Relaxed structures from a DFT study of interstitial H near the interface of pseudomorphic Al0.25Ga0.75N on GaN(0001)

They can include metastable forms and reference structures, such as a clean host or a free molecule. Learned potentials proposed many of the starting structures, and made any amorphous part.

A periodic cell (Al20Ga140HN160, charge -1), relaxed in r2SCAN:
321
Lattice="12.7344 0 0 0 11.0283 0 0 0 25.7721" pbc="T T T"
N 0 1.838 0.72
N 3.184 1.835 0.667
N 9.55 1.835 0.667
N 1.588 4.59 0.718
N 4.773 4.598 0.721
N 7.961 4.598 0.721
N 11.146 4.59 0.719
N 0 7.35 0.675
N 3.176 7.346 0.72
N 9.558 7.347 0.72
N 6.367 7.351 0.667
N 1.587 10.106 0.719
N 11.147 10.106 0.719
N 6.367 1.882 0.77
N 4.735 10.083 0.77
N 7.999 10.083 0.77
Ga 1.6 0.918 1.335
Ga 4.779 0.914 1.339
Ga 7.954 0.914 1.339
Ga 11.133 0.918 1.335
Ga -0.001 3.672 1.349
Ga 3.186 3.665 1.335
Ga 9.547 3.665 1.335
Ga 1.586 6.43 1.337
Ga 4.778 6.439 1.334
Ga 7.955 6.439 1.334
Ga 11.148 6.43 1.337
Ga -0.001 9.185 1.336
Ga 6.367 9.192 1.339
Ga 6.367 3.694 1.365
Ga 3.166 9.178 1.364
Ga 9.568 9.178 1.364
N 1.593 0.917 3.299
N 4.771 0.919 3.308
N 7.963 0.919 3.307
N 11.14 0.917 3.299
N -0.001 3.672 3.306
N 3.183 3.672 3.299
N 6.367 3.686 3.325
N 9.551 3.672 3.299
N 1.588 6.429 3.3
N 4.775 6.434 3.3
N 7.959 6.434 3.3
N 11.146 6.429 3.3
N -0.001 9.185 3.3
N 3.172 9.182 3.324
N 6.367 9.183 3.307
N 9.561 9.182 3.324
Ga 0 1.833 3.929
Ga 3.184 1.835 3.935
Ga 6.367 1.839 3.927
Ga 9.55 1.835 3.935
Ga 1.592 4.591 3.93
Ga 4.772 4.597 3.934
Ga 7.962 4.597 3.934
Ga 11.142 4.591 3.93
Ga 0 7.349 3.934
Ga 3.181 7.346 3.936
Ga 9.553 7.346 3.936
Ga 6.367 7.35 3.934
Ga 1.587 10.107 3.936
Ga 4.773 10.105 3.926
Ga 7.961 10.105 3.926
Ga 11.146 10.107 3.936
N 0 1.835 5.89
N 3.182 1.836 5.894
N 6.367 1.836 5.891
N 9.552 1.836 5.894
N 1.591 4.592 5.891
N 4.772 4.594 5.895
N 7.961 4.594 5.895
N 11.143 4.592 5.891
N 0 7.35 5.893
N 3.182 7.347 5.896
N 6.367 7.348 5.895
N 9.551 7.347 5.896
N 1.589 10.108 5.896
N 4.774 10.106 5.891
N 7.959 10.106 5.891
N 11.145 10.108 5.896
Ga 1.591 0.917 6.524
Ga 4.776 0.916 6.52
Ga 7.958 0.916 6.52
Ga 11.143 0.917 6.524
Ga -0.001 3.673 6.522
Ga 3.182 3.674 6.524
Ga 6.367 3.674 6.52
Ga 9.551 3.674 6.524
Ga 1.591 6.429 6.524
Ga 4.775 6.431 6.526
Ga 7.959 6.431 6.526
Ga 11.143 6.429 6.524
Ga 0 9.188 6.526
Ga 3.183 9.188 6.521
Ga 6.367 9.188 6.52
Ga 9.55 9.188 6.521
N 1.591 0.917 8.481
N 4.775 0.916 8.479
N 7.959 0.916 8.479
N 11.143 0.917 8.481
N -0.001 3.673 8.482
N 3.183 3.674 8.481
N 6.367 3.674 8.482
N 9.551 3.674 8.481
N 1.591 6.43 8.481
N 4.775 6.431 8.482
N 7.959 6.431 8.482
N 11.143 6.43 8.481
N 0 9.187 8.482
N 3.183 9.187 8.482
N 6.367 9.188 8.479
N 9.551 9.187 8.482
Ga 0 1.834 9.116
Ga 3.184 1.835 9.112
Ga 6.367 1.834 9.112
Ga 9.55 1.835 9.112
Ga 1.592 4.593 9.115
Ga 4.774 4.593 9.114
Ga 7.96 4.593 9.114
Ga 11.141 4.593 9.115
Ga 0 7.349 9.114
Ga 3.183 7.348 9.115
Ga 9.551 7.348 9.115
Ga 6.367 7.35 9.113
Ga 1.591 10.107 9.115
Ga 4.776 10.107 9.113
Ga 7.957 10.107 9.113
Ga 11.143 10.107 9.115
N 0 1.833 11.072
N 3.183 1.835 11.066
N 6.367 1.832 11.069
N 9.551 1.835 11.066
N 1.593 4.594 11.072
N 4.772 4.594 11.071
N 7.961 4.594 11.071
N 11.14 4.594 11.072
N 0 7.349 11.067
N 3.183 7.347 11.071
N 6.367 7.35 11.066
N 9.551 7.347 11.071
N 1.589 10.108 11.071
N 4.777 10.108 11.07
N 7.957 10.108 11.07
N 11.145 10.108 11.071
Ga 1.593 0.917 11.709
Ga 4.774 0.917 11.708
Ga 7.96 0.917 11.708
Ga 11.141 0.917 11.709
Ga 0 3.674 11.699
Ga 3.183 3.672 11.709
Ga 6.367 3.673 11.697
Ga 9.551 3.672 11.709
Ga 1.59 6.431 11.71
Ga 4.776 6.431 11.709
Ga 7.957 6.431 11.709
Ga 11.144 6.431 11.71
Ga 0 9.185 11.71
Ga 3.183 9.187 11.698
Ga 6.367 9.186 11.709
Ga 9.55 9.187 11.698
N -0.001 3.674 13.644
N 6.367 3.673 13.642
N 3.183 9.187 13.643
N 9.551 9.187 13.643
N 1.622 0.934 13.667
N 4.743 0.934 13.666
N 7.99 0.934 13.666
N 11.112 0.934 13.667
N 3.182 3.638 13.667
N 9.551 3.638 13.667
N 1.56 6.449 13.668
N 4.806 6.449 13.666
N 7.928 6.448 13.666
N 11.174 6.449 13.668
N 0 9.151 13.667
N 6.367 9.151 13.667
Ga 0 1.836 14.286
Al 3.183 1.836 14.272
Ga 6.367 1.836 14.284
Al 9.551 1.836 14.272
Ga 1.591 4.593 14.287
Ga 4.775 4.592 14.284
Ga 7.958 4.592 14.284
Ga 11.143 4.593 14.287
Al 0 7.35 14.276
Ga 3.183 7.35 14.286
Al 6.367 7.349 14.273
Ga 9.551 7.35 14.286
Ga 1.591 10.106 14.286
Ga 4.774 10.106 14.285
Ga 7.959 10.106 14.285
Ga 11.142 10.106 14.286
N 3.182 1.836 16.162
N 9.553 1.836 16.162
N 0 1.873 16.238
N 6.367 1.871 16.235
N 1.559 4.576 16.24
N 4.806 4.574 16.235
N 7.928 4.574 16.235
N 11.174 4.577 16.24
N 6.367 7.347 16.163
N 0 7.351 16.167
N 3.183 7.385 16.238
N 9.551 7.385 16.238
N 1.622 10.088 16.238
N 4.743 10.087 16.236
N 7.991 10.088 16.236
N 11.112 10.088 16.238
Ga 1.596 0.919 16.847
Ga 4.768 0.92 16.844
Ga 7.966 0.92 16.844
Ga 11.138 0.919 16.847
Al -0.001 3.674 16.846
Ga 3.183 3.668 16.846
Al 6.367 3.674 16.84
Ga 9.55 3.668 16.846
Ga 4.779 6.432 16.848
Ga 7.954 6.432 16.848
Al 3.182 9.187 16.843
Ga 6.367 9.179 16.845
Al 9.552 9.187 16.843
Ga 1.585 6.436 16.853
Ga 11.149 6.436 16.853
Ga 0 9.181 16.854
N -0.001 3.675 18.733
N 6.367 3.675 18.725
N 3.18 9.186 18.728
N 9.553 9.186 18.728
N 1.621 0.933 18.796
N 4.739 0.936 18.792
N 7.995 0.937 18.792
N 11.113 0.933 18.796
N 3.182 3.64 18.796
N 9.552 3.64 18.796
N 4.804 6.446 18.797
N 7.93 6.445 18.797
N 1.558 6.453 18.805
N 11.175 6.453 18.805
N 6.367 9.145 18.793
N 0 9.151 18.806
Ga 0 1.843 19.414
Al 3.178 1.839 19.398
Ga 6.367 1.843 19.404
Al 9.556 1.839 19.398
Ga 1.586 4.592 19.415
Ga 4.783 4.585 19.417
Ga 7.951 4.585 19.417
Ga 11.148 4.592 19.415
Al 6.367 7.341 19.4
Al 0 7.352 19.416
Ga 3.186 7.359 19.419
Ga 9.548 7.359 19.419
Ga 1.6 10.103 19.419
Ga 4.769 10.102 19.405
Ga 7.965 10.102 19.405
Ga 11.133 10.103 19.419
N 3.166 1.845 21.272
N 9.568 1.845 21.272
N 6.367 1.869 21.345
N 6.367 7.325 21.274
N 0 7.355 21.301
N 4.744 10.087 21.347
N 7.99 10.087 21.347
N 0 1.878 21.366
N 1.557 4.581 21.368
N 4.81 4.563 21.369
N 7.924 4.563 21.369
N 11.176 4.581 21.368
N 3.188 7.391 21.373
N 9.546 7.391 21.373
N 1.629 10.088 21.373
N 11.104 10.088 21.373
Ga 7.979 0.927 21.95
Ga 1.599 0.924 21.977
Ga 4.755 0.927 21.95
Ga 11.135 0.924 21.977
Al -0.001 3.679 21.978
Ga 3.18 3.664 21.976
Al 6.367 3.652 21.995
Ga 9.553 3.664 21.976
Ga 1.587 6.442 21.982
Ga 4.785 6.426 21.98
Ga 7.948 6.425 21.98
Ga 11.146 6.442 21.982
Ga 0 9.186 21.985
Al 3.199 9.196 21.997
Ga 6.367 9.16 21.951
Al 9.535 9.196 21.997
N 1.61 0.94 23.93
N 11.123 0.94 23.93
N 4.662 0.98 23.86
N 8.072 0.98 23.86
N 3.166 3.645 23.93
N 6.367 3.628 23.884
N 9.567 3.645 23.93
N -0.001 3.683 23.869
N 4.804 6.422 23.933
N 7.93 6.421 23.933
N 1.558 6.465 23.935
N 11.176 6.465 23.935
N 6.367 9.052 23.861
N 0 9.157 23.937
N 3.215 9.206 23.884
N 9.518 9.205 23.884
Ga 0 1.844 24.535
Al 3.163 1.845 24.53
Al 9.57 1.845 24.53
Ga 1.587 4.605 24.534
Ga 4.788 4.561 24.534
Ga 7.946 4.56 24.534
Ga 11.147 4.605 24.534
Al 6.367 7.318 24.53
Al 0 7.361 24.545
Ga 3.199 7.372 24.533
Ga 9.535 7.372 24.533
Ga 1.616 10.105 24.533
Ga 11.117 10.105 24.533
Ga 6.367 1.712 24.564
Ga 4.879 10.164 24.564
Ga 7.855 10.164 24.564
H 6.367 11.023 25.167

A periodic cell (Al20Ga140HN160, charge -1), relaxed in r2SCAN:
321
Lattice="12.7344 0 0 0 11.0283 0 0 0 25.7721" pbc="T T T"
N 3.185 1.843 0.667
N 6.376 1.839 0.72
N 9.553 1.842 0.675
N 12.729 1.839 0.72
N 7.965 4.598 0.72
N 11.14 4.598 0.72
N 0.002 7.355 0.667
N 6.368 7.355 0.667
N 9.553 7.358 0.72
N 1.591 10.118 0.722
N 4.779 10.118 0.722
N 7.964 10.11 0.719
N 11.141 10.11 0.719
N 1.554 4.575 0.771
N 4.817 4.575 0.77
N 3.185 7.402 0.771
Ga 1.597 0.931 1.334
Ga 4.774 0.931 1.334
Ga 7.966 0.922 1.338
Ga 11.139 0.922 1.338
Ga 3.185 3.684 1.339
Ga 9.553 3.677 1.337
Ga 1.598 6.434 1.339
Ga 4.773 6.434 1.339
Ga 7.952 6.439 1.336
Ga 11.153 6.439 1.336
Ga 0.005 9.185 1.336
Ga 6.366 9.185 1.336
Ga 9.553 9.192 1.349
Ga 6.386 3.67 1.365
Ga 12.719 3.67 1.365
Ga 3.185 9.214 1.365
N 1.593 0.926 3.3
N 4.777 0.926 3.3
N 7.964 0.921 3.3
N 11.141 0.921 3.3
N 3.185 3.675 3.308
N 6.38 3.674 3.324
N 9.552 3.677 3.3
N 12.725 3.674 3.324
N 1.589 6.439 3.308
N 4.781 6.439 3.308
N 7.959 6.437 3.3
N 11.146 6.437 3.3
N 0.001 9.192 3.3
N 3.185 9.207 3.325
N 6.369 9.192 3.3
N 9.552 9.192 3.306
Ga -0.001 1.838 3.936
Ga 3.185 1.842 3.935
Ga 6.371 1.838 3.936
Ga 9.553 1.841 3.934
Ga 1.591 4.597 3.927
Ga 4.779 4.597 3.927
Ga 7.965 4.599 3.936
Ga 11.14 4.599 3.936
Ga 0.002 7.355 3.935
Ga 3.185 7.359 3.927
Ga 6.368 7.355 3.935
Ga 9.553 7.353 3.929
Ga 1.59 10.118 3.935
Ga 4.78 10.118 3.935
Ga 7.96 10.112 3.93
Ga 11.145 10.112 3.93
N 0.001 1.839 5.896
N 3.185 1.84 5.895
N 6.37 1.839 5.896
N 9.553 1.842 5.894
N 1.593 4.598 5.892
N 4.778 4.598 5.892
N 7.963 4.6 5.896
N 11.142 4.6 5.896
N 0 7.356 5.895
N 3.185 7.356 5.892
N 6.37 7.356 5.895
N 9.553 7.356 5.89
N 1.591 10.114 5.895
N 4.78 10.114 5.895
N 7.961 10.113 5.891
N 11.144 10.113 5.891
Ga 1.593 0.923 6.526
Ga 4.777 0.923 6.526
Ga 7.961 0.921 6.524
Ga 11.144 0.921 6.524
Ga 0.002 3.68 6.522
Ga 3.185 3.68 6.52
Ga 6.369 3.68 6.522
Ga 9.552 3.68 6.526
Ga 1.594 6.436 6.52
Ga 4.776 6.436 6.52
Ga 7.961 6.437 6.525
Ga 11.143 6.437 6.525
Ga 0.001 9.194 6.524
Ga 3.185 9.194 6.521
Ga 6.37 9.194 6.524
Ga 9.552 9.193 6.522
N 1.593 0.923 8.483
N 4.777 0.923 8.483
N 7.961 0.922 8.482
N 11.144 0.922 8.482
N 0.001 3.679 8.483
N 3.185 3.68 8.48
N 6.369 3.679 8.483
N 9.552 3.679 8.483
N 1.593 6.437 8.479
N 4.777 6.437 8.479
N 7.961 6.437 8.482
N 11.143 6.437 8.482
N 0.001 9.194 8.482
N 3.185 9.194 8.482
N 6.369 9.194 8.482
N 9.552 9.194 8.482
Ga 0.001 1.84 9.115
Ga 3.185 1.842 9.113
Ga 6.369 1.84 9.115
Ga 9.552 1.841 9.114
Ga 1.595 4.599 9.113
Ga 4.776 4.599 9.113
Ga 7.962 4.599 9.115
Ga 11.143 4.599 9.115
Ga 0.002 7.356 9.112
Ga 3.185 7.354 9.113
Ga 6.369 7.356 9.112
Ga 9.552 7.355 9.116
Ga 1.592 10.113 9.115
Ga 4.778 10.113 9.115
Ga 7.96 10.113 9.116
Ga 11.145 10.113 9.116
N 0.001 1.839 11.072
N 3.185 1.842 11.066
N 6.37 1.839 11.072
N 9.553 1.841 11.067
N 1.596 4.6 11.07
N 4.775 4.6 11.07
N 7.963 4.6 11.072
N 11.142 4.6 11.072
N 0.002 7.356 11.066
N 3.185 7.353 11.07
N 6.369 7.356 11.066
N 9.553 7.354 11.072
N 1.591 10.114 11.071
N 4.78 10.114 11.071
N 7.959 10.114 11.072
N 11.146 10.114 11.072
Ga 1.595 0.924 11.709
Ga 4.776 0.923 11.709
Ga 7.962 0.923 11.711
Ga 11.142 0.923 11.711
Ga 0.002 3.68 11.698
Ga 3.185 3.678 11.709
Ga 6.369 3.68 11.698
Ga 9.552 3.678 11.71
Ga 1.592 6.437 11.709
Ga 4.779 6.438 11.709
Ga 7.959 6.437 11.71
Ga 11.146 6.438 11.71
Ga 0.001 9.192 11.709
Ga 3.185 9.194 11.697
Ga 6.369 9.192 11.709
Ga 9.552 9.194 11.7
N 0.001 3.679 13.643
N 6.369 3.679 13.643
N 3.185 9.194 13.642
N 9.552 9.194 13.645
N 1.624 0.941 13.667
N 4.746 0.941 13.667
N 7.992 0.941 13.668
N 11.112 0.941 13.669
N 3.185 3.643 13.667
N 9.552 3.643 13.668
N 1.562 6.455 13.666
N 4.809 6.455 13.666
N 7.93 6.454 13.668
N 11.175 6.454 13.668
N 0 9.158 13.667
N 6.37 9.158 13.667
Ga 0.001 1.842 14.287
Al 3.185 1.841 14.273
Ga 6.369 1.842 14.287
Al 9.552 1.842 14.276
Ga 1.593 4.598 14.285
Ga 4.778 4.598 14.285
Ga 7.961 4.598 14.287
Ga 11.144 4.598 14.287
Al 0.001 7.356 14.273
Ga 3.185 7.356 14.284
Al 6.37 7.356 14.273
Ga 9.552 7.357 14.287
Ga 1.594 10.113 14.285
Ga 4.777 10.112 14.285
Ga 7.961 10.113 14.288
Ga 11.143 10.113 14.288
N 3.185 1.839 16.163
N 9.553 1.843 16.168
N 0.001 1.877 16.238
N 6.37 1.877 16.238
N 1.561 4.58 16.237
N 4.809 4.58 16.237
N 7.931 4.58 16.238
N 11.174 4.58 16.238
N 0 7.357 16.163
N 3.185 7.392 16.236
N 6.371 7.357 16.163
N 9.553 7.393 16.238
N 1.624 10.095 16.236
N 4.746 10.094 16.236
N 7.993 10.097 16.24
N 11.112 10.097 16.24
Ga 1.598 0.924 16.848
Ga 4.773 0.924 16.848
Al 0 3.679 16.843
Ga 3.185 3.671 16.845
Al 6.37 3.679 16.843
Ga 1.587 6.44 16.845
Ga 4.784 6.44 16.845
Ga 7.956 6.439 16.847
Ga 11.149 6.439 16.847
Ga 0.001 9.188 16.847
Al 3.185 9.194 16.841
Ga 6.369 9.188 16.847
Al 9.552 9.195 16.846
Ga 7.967 0.928 16.853
Ga 11.138 0.928 16.853
Ga 9.552 3.673 16.854
N 6.371 3.678 18.729
N 12.733 3.678 18.729
N 3.185 9.196 18.726
N 9.552 9.196 18.733
N 1.622 0.938 18.798
N 4.748 0.937 18.798
N 7.994 0.945 18.806
N 11.111 0.945 18.805
N 3.185 3.637 18.793
N 9.552 3.643 18.806
N 1.557 6.457 18.792
N 4.813 6.457 18.792
N 7.931 6.453 18.797
N 11.173 6.453 18.797
N 0 9.16 18.796
N 6.37 9.16 18.796
Al 3.185 1.833 19.4
Al 9.553 1.844 19.417
Ga 0.004 1.851 19.42
Ga 6.367 1.851 19.42
Ga 1.587 4.594 19.406
Ga 4.784 4.594 19.405
Ga 7.952 4.595 19.42
Ga 11.153 4.595 19.42
Ga 3.185 7.363 19.404
Al 6.375 7.359 19.398
Ga 9.553 7.363 19.414
Al 12.73 7.359 19.398
Ga 1.601 10.106 19.417
Ga 4.769 10.106 19.417
Ga 7.966 10.112 19.416
Ga 11.139 10.112 19.416
N 3.185 1.817 21.274
N 9.553 1.847 21.301
N 1.562 4.579 21.347
N 4.809 4.579 21.347
N 3.185 7.389 21.346
N 6.387 7.365 21.272
N 12.719 7.365 21.272
N 0.007 1.883 21.373
N 6.364 1.883 21.373
N 7.923 4.58 21.373
N 11.182 4.58 21.373
N 9.553 7.399 21.366
N 1.628 10.083 21.369
N 4.742 10.083 21.369
N 7.995 10.102 21.368
N 11.11 10.101 21.368
Ga 1.604 0.918 21.98
Ga 4.767 0.917 21.98
Ga 7.965 0.935 21.982
Ga 11.14 0.934 21.982
Al 0.017 3.688 21.997
Ga 3.185 3.652 21.951
Al 6.353 3.688 21.997
Ga 9.553 3.678 21.985
Ga 1.573 6.447 21.95
Ga 4.797 6.447 21.95
Ga 7.953 6.444 21.977
Ga 11.152 6.444 21.977
Ga -0.001 9.184 21.977
Al 3.185 9.172 21.995
Ga 6.371 9.184 21.977
Al 9.552 9.199 21.978
N 1.622 0.914 23.933
N 4.748 0.913 23.933
N 7.994 0.957 23.936
N 11.111 0.957 23.935
N 3.185 3.544 23.861
N 9.553 3.649 23.938
N 0.034 3.698 23.885
N 6.337 3.697 23.885
N 1.481 6.5 23.86
N 4.89 6.5 23.86
N 7.942 6.46 23.93
N 11.163 6.46 23.93
N 3.185 9.149 23.884
N 6.386 9.165 23.93
N 9.552 9.203 23.87
N 12.719 9.165 23.93
Al 3.185 1.811 24.53
Ga 0.018 1.864 24.534
Ga 6.353 1.864 24.534
Al 9.553 1.853 24.545
Ga 7.936 4.597 24.534
Ga 11.169 4.597 24.534
Al 6.389 7.366 24.53
Ga 9.553 7.364 24.535
Al 12.717 7.366 24.53
Ga 1.607 10.081 24.535
Ga 4.764 10.081 24.535
Ga 7.966 10.125 24.535
Ga 11.14 10.125 24.535
Ga 1.698 4.656 24.565
Ga 4.673 4.656 24.564
Ga 3.186 7.233 24.564
H 3.186 5.516 25.168

A periodic cell (Al20Ga140HN160, charge -1), relaxed in r2SCAN:
321
Lattice="12.7344 0 0 0 11.0283 0 0 0 25.7721" pbc="T T T"
N 0.001 1.84 0.717
N 3.182 1.847 0.675
N 9.555 1.839 0.671
N 6.373 1.85 0.72
N 1.585 4.591 0.719
N 4.779 4.598 0.711
N 7.966 4.592 0.72
N 11.146 4.597 0.72
N 6.41 7.331 0.733
N 9.559 7.357 0.72
N 12.73 7.355 0.674
N 1.598 10.109 0.713
N 7.962 10.111 0.711
N 11.144 10.111 0.718
N 3.147 7.333 0.769
N 4.777 10.155 0.769
Ga 1.602 0.921 1.335
Ga 7.963 0.922 1.334
Ga 11.139 0.922 1.335
Ga 0.001 3.675 1.348
Ga 3.184 3.679 1.334
Ga 6.37 3.686 1.345
Ga 9.553 3.67 1.336
Ga 4.782 6.447 1.342
Ga 11.149 6.441 1.336
Ga 0.006 9.186 1.335
Ga 6.361 9.183 1.342
Ga 9.549 9.192 1.346
Ga 4.773 0.946 1.351
Ga 1.571 6.429 1.351
Ga 7.974 6.429 1.354
Ga 3.196 9.187 1.351
N 1.596 0.923 3.298
N 4.776 0.935 3.316
N 7.963 0.923 3.298
N 11.143 0.921 3.297
N 0 3.676 3.306
N 3.184 3.679 3.299
N 6.371 3.682 3.306
N 9.554 3.674 3.299
N 1.581 6.431 3.315
N 4.779 6.434 3.309
N 7.971 6.431 3.318
N 11.146 6.436 3.3
N 0.002 9.19 3.298
N 3.184 9.194 3.314
N 6.372 9.193 3.309
N 9.553 9.193 3.306
Ga 0.002 1.838 3.929
Ga 3.184 1.845 3.937
Ga 6.372 1.844 3.933
Ga 9.553 1.839 3.932
Ga 1.592 4.596 3.935
Ga 4.777 4.598 3.931
Ga 7.964 4.595 3.935
Ga 11.144 4.598 3.929
Ga -0.001 7.355 3.939
Ga 3.182 7.352 3.927
Ga 6.373 7.353 3.931
Ga 9.556 7.354 3.936
Ga 1.594 10.112 3.93
Ga 4.778 10.117 3.927
Ga 7.961 10.113 3.931
Ga 11.146 10.111 3.928
N 0.001 1.84 5.89
N 3.183 1.842 5.896
N 6.372 1.841 5.894
N 9.554 1.84 5.891
N 1.593 4.596 5.895
N 4.777 4.596 5.893
N 7.962 4.596 5.895
N 11.144 4.598 5.891
N 0 7.356 5.897
N 3.185 7.354 5.891
N 6.37 7.354 5.894
N 9.555 7.356 5.896
N 1.592 10.113 5.891
N 4.778 10.113 5.891
N 7.963 10.113 5.892
N 11.145 10.112 5.889
Ga 1.593 0.921 6.523
Ga 4.778 0.922 6.52
Ga 7.962 0.922 6.523
Ga 11.145 0.921 6.521
Ga 0.001 3.678 6.523
Ga 3.185 3.679 6.525
Ga 6.369 3.679 6.525
Ga 9.554 3.678 6.523
Ga 1.594 6.436 6.521
Ga 4.777 6.436 6.52
Ga 7.962 6.436 6.521
Ga 11.144 6.435 6.525
Ga 0.002 9.194 6.523
Ga 3.186 9.193 6.519
Ga 6.369 9.193 6.52
Ga 9.553 9.194 6.524
N 1.593 0.922 8.48
N 4.777 0.922 8.479
N 7.961 0.922 8.481
N 11.145 0.921 8.479
N 0.001 3.678 8.482
N 3.185 3.679 8.482
N 6.369 3.679 8.484
N 9.553 3.678 8.48
N 1.593 6.436 8.48
N 4.777 6.436 8.479
N 7.962 6.436 8.48
N 11.144 6.435 8.482
N 0.001 9.194 8.481
N 3.185 9.193 8.481
N 6.369 9.193 8.479
N 9.553 9.193 8.483
Ga 0.002 1.839 9.115
Ga 3.185 1.841 9.111
Ga 6.369 1.839 9.114
Ga 9.553 1.841 9.113
Ga 1.594 4.598 9.114
Ga 4.776 4.599 9.114
Ga 7.962 4.599 9.114
Ga 11.143 4.598 9.115
Ga 0.002 7.355 9.112
Ga 3.185 7.354 9.112
Ga 6.369 7.355 9.11
Ga 9.553 7.354 9.114
Ga 1.593 10.112 9.114
Ga 4.778 10.113 9.112
Ga 7.96 10.113 9.114
Ga 11.146 10.113 9.115
N 0.001 1.838 11.071
N 3.185 1.841 11.065
N 6.369 1.838 11.07
N 9.553 1.841 11.066
N 1.595 4.599 11.07
N 4.775 4.599 11.07
N 7.964 4.599 11.07
N 11.142 4.599 11.071
N 0.002 7.355 11.065
N 3.185 7.352 11.069
N 6.369 7.355 11.064
N 9.553 7.352 11.071
N 1.591 10.113 11.07
N 4.779 10.113 11.069
N 7.959 10.113 11.07
N 11.147 10.114 11.071
Ga 1.595 0.923 11.708
Ga 4.776 0.922 11.707
Ga 7.963 0.923 11.709
Ga 11.143 0.923 11.71
Ga 0.001 3.679 11.698
Ga 3.185 3.677 11.708
Ga 6.369 3.679 11.697
Ga 9.553 3.677 11.71
Ga 1.592 6.437 11.708
Ga 4.779 6.437 11.708
Ga 7.959 6.437 11.708
Ga 11.146 6.437 11.709
Ga 0.002 9.191 11.709
Ga 3.185 9.193 11.696
Ga 6.369 9.191 11.707
Ga 9.553 9.193 11.697
N 0.001 3.679 13.644
N 6.369 3.679 13.642
N 3.184 9.193 13.642
N 9.553 9.193 13.643
N 1.623 0.94 13.666
N 4.746 0.94 13.665
N 7.993 0.94 13.666
N 11.113 0.94 13.667
N 3.185 3.643 13.666
N 9.553 3.643 13.667
N 1.562 6.454 13.666
N 4.808 6.454 13.666
N 7.93 6.454 13.666
N 11.175 6.453 13.667
N 0.001 9.157 13.666
N 6.369 9.157 13.665
Ga 0.001 1.842 14.287
Al 3.185 1.841 14.27
Ga 6.369 1.841 14.284
Al 9.553 1.842 14.274
Ga 1.593 4.598 14.286
Ga 4.777 4.597 14.285
Ga 7.96 4.598 14.285
Ga 11.144 4.598 14.288
Al 0.001 7.354 14.273
Ga 3.185 7.355 14.284
Al 6.369 7.355 14.271
Ga 9.553 7.355 14.285
Ga 1.593 10.112 14.285
Ga 4.777 10.112 14.283
Ga 7.962 10.112 14.285
Ga 11.144 10.112 14.286
N 3.185 1.841 16.16
N 9.554 1.843 16.164
N 0.001 1.879 16.239
N 6.369 1.877 16.235
N 1.561 4.58 16.237
N 4.808 4.578 16.237
N 7.93 4.58 16.237
N 11.175 4.581 16.242
N 0 7.354 16.162
N 3.184 7.39 16.235
N 6.37 7.354 16.16
N 9.553 7.39 16.237
N 1.623 10.095 16.237
N 4.746 10.094 16.234
N 7.993 10.095 16.237
N 11.113 10.096 16.238
Ga 1.599 0.927 16.846
Ga 4.771 0.926 16.845
Ga 7.967 0.928 16.846
Ga 11.138 0.926 16.85
Al 0.001 3.68 16.847
Ga 3.183 3.67 16.847
Al 6.37 3.677 16.842
Ga 1.585 6.439 16.847
Ga 4.783 6.438 16.844
Ga 7.955 6.439 16.847
Ga 0 9.184 16.847
Al 3.184 9.193 16.838
Ga 6.369 9.186 16.843
Al 9.554 9.192 16.841
Ga 9.552 3.673 16.852
Ga 11.15 6.441 16.853
N 0.001 3.682 18.735
N 6.374 3.675 18.727
N 3.183 9.194 18.722
N 9.557 9.19 18.727
N 1.625 0.945 18.796
N 4.744 0.943 18.793
N 7.996 0.946 18.795
N 11.111 0.943 18.802
N 3.18 3.637 18.796
N 9.552 3.645 18.804
N 1.557 6.454 18.797
N 4.809 6.451 18.792
N 7.929 6.454 18.796
N 11.176 6.457 18.805
N 6.371 9.156 18.791
N 12.732 9.152 18.796
Al 3.186 1.838 19.412
Ga 6.367 1.845 19.415
Al 9.552 1.845 19.412
Ga 0.002 1.851 19.415
Ga 1.589 4.597 19.419
Ga 4.783 4.585 19.401
Ga 7.952 4.598 19.42
Ga 11.15 4.597 19.418
Al 0.003 7.354 19.416
Ga 3.184 7.361 19.404
Al 6.369 7.354 19.401
Ga 9.548 7.361 19.42
Ga 1.594 10.111 19.4
Ga 4.771 10.11 19.403
Ga 7.973 10.113 19.399
Ga 11.138 10.109 19.412
N 3.187 1.831 21.297
N 9.555 1.85 21.297
N 4.81 4.554 21.341
N 0.004 7.354 21.301
N 3.185 7.392 21.346
N 6.365 7.355 21.276
N 1.613 10.101 21.342
N 4.744 10.09 21.345
N 8.013 10.103 21.339
N 0.001 1.886 21.367
N 6.367 1.869 21.366
N 1.564 4.583 21.371
N 7.922 4.585 21.373
N 11.177 4.584 21.371
N 9.545 7.393 21.373
N 11.113 10.097 21.364
Ga 4.782 6.419 21.946
Al 3.173 9.198 21.95
Ga 6.384 9.194 21.945
Ga 1.599 0.924 21.975
Ga 4.77 0.906 21.998
Ga 7.97 0.926 21.974
Ga 11.137 0.931 21.976
Al 0.004 3.687 21.981
Ga 3.187 3.662 21.977
Al 6.367 3.669 21.977
Ga 9.548 3.681 21.982
Ga 1.601 6.448 22
Ga 11.149 6.446 21.984
Ga 7.931 6.452 22.005
Ga 0.003 9.187 21.976
Al 9.555 9.196 21.974
N 3.12 9.228 23.805
N 1.616 0.949 23.929
N 4.741 0.904 23.947
N 8.01 0.956 23.927
N 11.109 0.951 23.931
N 3.175 3.612 23.929
N 0.001 3.691 23.871
N 6.375 3.652 23.866
N 9.548 3.656 23.936
N 4.806 6.357 23.857
N 1.583 6.472 23.947
N 11.173 6.465 23.937
N 6.449 9.204 23.856
N 9.57 9.197 23.864
N 12.725 9.155 23.929
N 7.875 6.485 23.955
Al 3.191 1.816 24.543
Ga 6.361 1.82 24.533
Ga 0.003 1.857 24.533
Al 9.553 1.856 24.542
Ga 1.602 4.613 24.532
Ga 4.779 4.564 24.517
Ga 7.936 4.62 24.534
Ga 11.147 4.607 24.535
Al 0.015 7.356 24.543
Ga 9.523 7.361 24.534
Ga 1.587 10.114 24.522
Ga 7.986 10.123 24.517
Ga 11.143 10.112 24.533
Ga 3.292 7.412 24.565
Al 6.229 7.434 24.586
Ga 4.78 9.988 24.564
H 4.797 8.261 25.189
